Relaxed structures: Pnna SnWO4(010) on 4H SiC(11-20)

2 cells of SnWO4(010) on 1 of SiC(11-20), with [100] along [1-100]; the film is strained by +1.0% and −4.3% in the plane and +0.8% along its normal. The learned potential PET-MAD placed the film on the substrate, for up to three pairs of terminations. DFT then relaxed up to 6 Å on each side of the interface, with the rest of the substrate held and the rest of the film rigid, and the same atoms of each slab alone.

The interface (48 C, 64 O, 48 Si, 16 Sn and 16 W atoms), relaxed in r2SCAN+rVV10:
192
Lattice="5.3243 0 0 0 10.0628 0 0 0 56" pbc="T T F"
C 2.645 1.851 7.317
C 2.679 6.88 7.321
C 0.902 4.351 7.398
C 4.418 9.383 7.4
Si 2.85 0.123 7.559
Si 1.081 2.62 7.586
Si 2.468 5.153 7.562
Si 4.242 7.652 7.588
Si 3.545 2.509 8.808
Si 5.302 5.022 8.834
Si 1.777 7.544 8.808
Si 0.018 10.053 8.836
C 5.302 1.866 8.855
C 3.55 4.388 8.852
C 0.02 6.898 8.855
C 1.769 9.423 8.852
C 2.665 1.886 10.393
Si 0.885 2.518 10.423
C 0.871 4.41 10.405
Si 2.649 5.029 10.419
C 2.658 6.919 10.391
Si 4.438 7.549 10.424
C 4.45 9.441 10.407
Si 2.672 10.06 10.419
C 5.322 1.882 11.944
Si 3.547 2.513 11.937
C 3.547 4.406 11.941
Si 5.322 5.027 11.943
C 0.002 6.913 11.944
Si 1.776 7.545 11.937
C 1.777 9.437 11.941
Si 0.002 10.059 11.943
C 2.662 1.884 13.478
Si 0.887 2.515 13.478
C 0.887 4.407 13.478
Si 2.662 5.03 13.478
C 2.662 6.916 13.478
Si 4.437 7.546 13.478
C 4.437 9.438 13.478
Si 2.662 10.062 13.478
C 0 1.884 15.015
Si 3.549 2.515 15.015
C 3.549 4.407 15.015
Si 0 5.03 15.015
C 0 6.916 15.015
Si 1.775 7.546 15.015
C 1.775 9.438 15.015
Si 0 10.062 15.015
C 2.662 1.884 16.552
Si 0.887 2.515 16.552
C 0.887 4.407 16.552
Si 2.662 5.03 16.552
C 2.662 6.916 16.552
Si 4.437 7.546 16.552
C 4.437 9.438 16.552
Si 2.662 10.062 16.552
C 0 1.884 18.089
Si 3.549 2.515 18.089
C 3.549 4.407 18.089
Si 0 5.03 18.089
C 0 6.916 18.089
Si 1.775 7.546 18.089
C 1.775 9.438 18.089
Si 0 10.062 18.089
C 2.665 1.883 19.628
Si 0.888 2.508 19.631
C 0.889 4.401 19.627
Si 2.661 5.03 19.623
C 2.659 6.915 19.629
Si 4.435 7.541 19.629
C 4.438 9.434 19.629
Si 2.664 10.06 19.625
Si 5.312 5.036 21.143
Si 0.015 0.002 21.152
C 0.008 1.885 21.167
Si 3.553 2.507 21.172
C 3.542 4.404 21.158
C 5.313 6.918 21.163
Si 1.768 7.542 21.172
C 1.788 9.437 21.163
C 2.667 1.883 22.717
C 0.895 4.377 22.713
Si 2.651 5.029 22.696
C 2.651 6.914 22.718
Si 4.428 7.526 22.746
C 4.441 9.41 22.722
Si 2.679 10.057 22.711
Si 0.888 2.49 22.753
Si 0.168 0.114 24.034
Si 5.168 5.155 24
C 0.008 1.863 24.249
Si 3.629 2.538 24.224
C 3.543 4.402 24.23
C 5.303 6.9 24.239
Si 1.684 7.562 24.238
C 1.803 9.428 24.244
Sn 2.813 5.823 25.894
Sn 2.563 0.879 25.98
O 4.359 0.324 26.876
O 1.828 4.332 26.877
O 4.47 5.418 26.921
O 1.75 9.43 27.021
O 2.795 1.995 27.948
O 0.23 2.513 27.988
O 2.85 7.061 27.999
O 0.239 7.58 28.074
W 4.648 1.075 28.561
W 1.948 3.542 28.563
W 4.671 6.136 28.615
W 1.971 8.563 28.625
O 3.338 4.519 29.12
O 0.645 0.03 29.194
O 0.68 5.048 29.15
O 3.344 9.558 29.187
O 4.138 1.818 30.225
O 1.513 2.82 30.267
O 4.151 6.818 30.29
O 1.513 7.864 30.33
Sn 2.281 1.185 31.49
Sn 4.944 3.429 31.497
Sn 2.281 6.216 31.49
Sn 4.944 8.461 31.497
O 0.382 1.814 32.727
O 3.055 2.798 32.73
O 0.382 6.846 32.727
O 3.055 7.829 32.73
O 1.59 4.809 33.834
O 1.59 9.84 33.834
O 4.265 4.8 33.869
O 4.265 9.831 33.869
W 0.095 1.075 34.443
W 2.757 3.591 34.426
W 0.095 6.106 34.443
W 2.757 8.623 34.426
O 1.6 2.287 35
O 4.249 2.291 35.035
O 1.6 7.318 35
O 4.249 7.322 35.035
O 0.394 0.28 36.139
O 3.046 4.332 36.141
O 0.394 5.311 36.139
O 3.046 9.364 36.141
Sn 2.277 0.918 37.369
Sn 4.943 3.698 37.38
Sn 2.277 5.949 37.369
Sn 4.943 8.73 37.38
O 4.173 0.291 38.606
O 1.498 4.336 38.61
O 4.173 5.322 38.606
O 1.498 9.368 38.61
O 0.292 2.334 39.748
O 2.966 2.327 39.716
O 0.292 7.365 39.748
O 2.966 7.358 39.716
W 4.462 1.03 40.319
W 1.799 3.547 40.309
W 4.462 6.061 40.319
W 1.799 8.578 40.309
O 0.307 4.845 40.914
O 2.957 4.848 40.88
O 0.307 9.876 40.914
O 2.957 9.879 40.88
O 4.162 1.819 42.019
O 1.508 2.807 42.024
O 4.162 6.851 42.019
O 1.508 7.838 42.024
Sn 2.281 1.185 43.252
Sn 4.944 3.429 43.259
Sn 2.281 6.216 43.252
Sn 4.944 8.461 43.259
O 0.372 1.771 44.426
O 0.372 6.803 44.426
O 3.063 2.83 44.472
O 3.063 7.861 44.472
O 3.834 0.105 45.584
O 1.185 4.563 45.607
O 3.834 5.137 45.584
O 1.185 9.594 45.607
W 5.241 1.052 46.136
W 5.241 6.084 46.136
W 2.54 3.507 46.165
W 2.54 8.538 46.165
O 1.683 2.031 46.668
O 4.439 2.638 46.739
O 1.683 7.062 46.668
O 4.439 7.67 46.739
O 0.025 0.327 47.819
O 0.025 5.358 47.819
O 2.804 4.171 47.859
O 2.804 9.202 47.859
Sn 4.641 3.627 48.706
Sn 4.641 8.658 48.706

The strained slab of Pnna SnWO4(010) alone (64 O, 16 Sn and 16 W atoms), relaxed in r2SCAN+rVV10:
96
Lattice="5.3243 0 0 0 10.0628 0 0 0 35.84" pbc="T T F"
Sn 2.551 0.975 6.606
Sn 2.551 6.006 6.606
O 4.389 0.422 7.423
O 4.389 5.453 7.423
O 1.857 4.254 7.454
O 1.857 9.285 7.454
O 2.781 1.963 8.558
O 0.221 2.541 8.593
O 2.781 6.994 8.558
O 0.221 7.572 8.593
W 4.654 1.089 9.119
W 4.654 6.121 9.119
W 1.955 3.555 9.156
W 1.955 8.586 9.156
O 0.693 0.022 9.675
O 3.373 4.493 9.697
O 0.693 5.054 9.675
O 3.373 9.524 9.697
O 4.142 1.778 10.805
O 4.142 6.809 10.805
O 1.506 2.818 10.855
O 1.506 7.849 10.855
Sn 2.271 1.167 12.036
Sn 4.934 3.411 12.043
Sn 2.271 6.198 12.036
Sn 4.934 8.443 12.043
O 0.373 1.796 13.273
O 3.045 2.78 13.276
O 0.373 6.827 13.273
O 3.045 7.811 13.276
O 1.581 4.791 14.38
O 4.255 4.781 14.415
O 1.581 9.822 14.38
O 4.255 9.813 14.415
W 0.085 1.057 14.989
W 2.747 3.573 14.972
W 0.085 6.088 14.989
W 2.747 8.604 14.972
O 1.59 2.268 15.546
O 1.59 7.3 15.546
O 4.239 2.272 15.581
O 4.239 7.304 15.581
O 0.385 0.261 16.685
O 3.037 4.314 16.687
O 0.385 5.293 16.685
O 3.037 9.345 16.687
Sn 2.267 0.899 17.915
Sn 4.933 3.68 17.926
Sn 2.267 5.931 17.915
Sn 4.933 8.711 17.926
O 4.163 0.273 19.152
O 1.488 4.318 19.156
O 4.163 5.304 19.152
O 1.488 9.349 19.156
O 0.283 2.316 20.294
O 2.956 2.309 20.262
O 0.283 7.347 20.294
O 2.956 7.34 20.262
W 4.452 1.011 20.866
W 1.789 3.528 20.855
W 4.452 6.043 20.866
W 1.789 8.56 20.855
O 2.947 4.829 21.427
O 2.947 9.861 21.427
O 0.297 4.827 21.46
O 0.297 9.858 21.46
O 4.152 1.801 22.565
O 1.498 2.788 22.57
O 4.152 6.832 22.565
O 1.498 7.82 22.57
Sn 2.271 1.167 23.798
Sn 4.934 3.411 23.805
Sn 2.271 6.198 23.798
Sn 4.934 8.443 23.805
O 0.363 1.753 24.973
O 3.053 2.812 25.018
O 0.363 6.784 24.973
O 3.053 7.843 25.018
O 3.824 0.087 26.13
O 3.824 5.118 26.13
O 1.175 4.545 26.153
O 1.175 9.576 26.153
W 5.231 1.034 26.682
W 2.53 3.489 26.711
W 5.231 6.066 26.682
W 2.53 8.52 26.711
O 1.673 2.013 27.214
O 1.673 7.044 27.214
O 4.429 2.62 27.285
O 4.429 7.652 27.285
O 0.015 0.308 28.364
O 2.794 4.152 28.405
O 0.015 5.34 28.364
O 2.794 9.184 28.405
Sn 4.631 3.608 29.252
Sn 4.631 8.64 29.252
